Relaxed structures: LaPt4Zn

In LaPt4Zn, one Zn atom in 6 was replaced by Mg, Al or Cu. All runs used one cell of 36 atoms, in which the atoms and the lattice relaxed.

LaPt4Zn (Cmmm), relaxed in r2SCAN:
{"group": "Cmmm", "cell": {"a": 5.541, "b": 8.935, "c": 4.433}, "sites": [["La", "2a", 0, 0, 0], ["Pt", "4f", 0.25, 0.25, 0.5], ["Pt", "4i", 0, 0.3346, 0], ["Zn", "2c", 0, 0.5, 0.5]]}

Mg substituting for Zn in LaPt4Zn (Cmmm), 1 in 6, relaxed in r2SCAN:
{"group": "Cmmm", "cell": {"a": 8.959, "b": 16.621, "c": 8.887}, "sites": [["La", "4k", 0, 0, 0.251], ["La", "8n", 0, 0.3329, 0.2467], ["Mg", "2c", 0, 0.5, 0.5], ["Pt", "4e", 0.25, 0.25, 0], ["Pt", "4f", 0.25, 0.25, 0.5], ["Pt", "8o", 0.1685, 0.5, 0.2497], ["Pt", "8p", 0.2485, 0.4162, 0], ["Pt", "8q", 0.245, 0.0832, 0.5], ["Pt", "16r", 0.1653, 0.1668, 0.2498], ["Zn", "2b", 0, 0.5, 0], ["Zn", "4i", 0, 0.1662, 0], ["Zn", "4j", 0, 0.1691, 0.5]]}

Mg substituting for Zn in LaPt4Zn (Cmmm), 1 in 6, relaxed in PBEsol:
{"group": "Cmmm", "cell": {"a": 8.923, "b": 16.432, "c": 8.835}, "sites": [["La", "4k", 0, 0, 0.249], ["La", "8n", 0, 0.333, 0.2536], ["Mg", "2b", 0, 0.5, 0], ["Pt", "4e", 0.25, 0.25, 0], ["Pt", "4f", 0.25, 0.25, 0.5], ["Pt", "8o", 0.1689, 0.5, 0.2504], ["Pt", "8p", 0.2445, 0.0831, 0], ["Pt", "8q", 0.2487, 0.4162, 0.5], ["Pt", "16r", 0.1656, 0.1668, 0.2502], ["Zn", "2c", 0, 0.5, 0.5], ["Zn", "4i", 0, 0.1693, 0], ["Zn", "4j", 0, 0.1661, 0.5]]}

Al substituting for Zn in LaPt4Zn (Cmmm), 1 in 6, relaxed in r2SCAN:
{"group": "Cmmm", "cell": {"a": 8.923, "b": 16.675, "c": 8.849}, "sites": [["Al", "2c", 0, 0.5, 0.5], ["La", "4k", 0, 0, 0.2486], ["La", "8n", 0, 0.332, 0.2485], ["Pt", "4e", 0.25, 0.25, 0], ["Pt", "4f", 0.25, 0.25, 0.5], ["Pt", "8o", 0.1634, 0.5, 0.2499], ["Pt", "8p", 0.2495, 0.4166, 0], ["Pt", "8q", 0.2412, 0.4152, 0.5], ["Pt", "16r", 0.1648, 0.1658, 0.2506], ["Zn", "2b", 0, 0.5, 0], ["Zn", "4i", 0, 0.1664, 0], ["Zn", "4j", 0, 0.1657, 0.5]]}

Al substituting for Zn in LaPt4Zn (Cmmm), 1 in 6, relaxed in PBEsol:
{"group": "Cmmm", "cell": {"a": 8.887, "b": 16.486, "c": 8.798}, "sites": [["Al", "2c", 0, 0.5, 0.5], ["La", "4k", 0, 0, 0.2487], ["La", "8n", 0, 0.332, 0.2482], ["Pt", "4e", 0.25, 0.25, 0], ["Pt", "4f", 0.25, 0.25, 0.5], ["Pt", "8o", 0.1639, 0.5, 0.2499], ["Pt", "8p", 0.2495, 0.4166, 0], ["Pt", "8q", 0.2422, 0.4153, 0.5], ["Pt", "16r", 0.1652, 0.1659, 0.2505], ["Zn", "2b", 0, 0.5, 0], ["Zn", "4i", 0, 0.1663, 0], ["Zn", "4j", 0, 0.1658, 0.5]]}

Cu substituting for Zn in LaPt4Zn (Cmmm), 1 in 6, relaxed in r2SCAN:
{"group": "Cmmm", "cell": {"a": 8.935, "b": 16.594, "c": 8.856}, "sites": [["Cu", "2b", 0, 0.5, 0], ["La", "4k", 0, 0, 0.2492], ["La", "8n", 0, 0.3344, 0.247], ["Pt", "4e", 0.25, 0.25, 0], ["Pt", "4f", 0.25, 0.25, 0.5], ["Pt", "8o", 0.1643, 0.5, 0.2495], ["Pt", "8p", 0.2487, 0.0827, 0], ["Pt", "8q", 0.249, 0.0831, 0.5], ["Pt", "16r", 0.1656, 0.1671, 0.2502], ["Zn", "2c", 0, 0.5, 0.5], ["Zn", "4i", 0, 0.1662, 0], ["Zn", "4j", 0, 0.1671, 0.5]]}

Cu substituting for Zn in LaPt4Zn (Cmmm), 1 in 6, relaxed in PBEsol:
{"group": "Cmmm", "cell": {"a": 8.896, "b": 16.409, "c": 8.803}, "sites": [["Cu", "2b", 0, 0.5, 0], ["La", "4k", 0, 0, 0.2494], ["La", "8n", 0, 0.3343, 0.2469], ["Pt", "4e", 0.25, 0.25, 0], ["Pt", "4f", 0.25, 0.25, 0.5], ["Pt", "8o", 0.1642, 0.5, 0.2495], ["Pt", "8p", 0.2492, 0.0827, 0], ["Pt", "8q", 0.2491, 0.0831, 0.5], ["Pt", "16r", 0.1658, 0.167, 0.2502], ["Zn", "2c", 0, 0.5, 0.5], ["Zn", "4i", 0, 0.1661, 0], ["Zn", "4j", 0, 0.1671, 0.5]]}
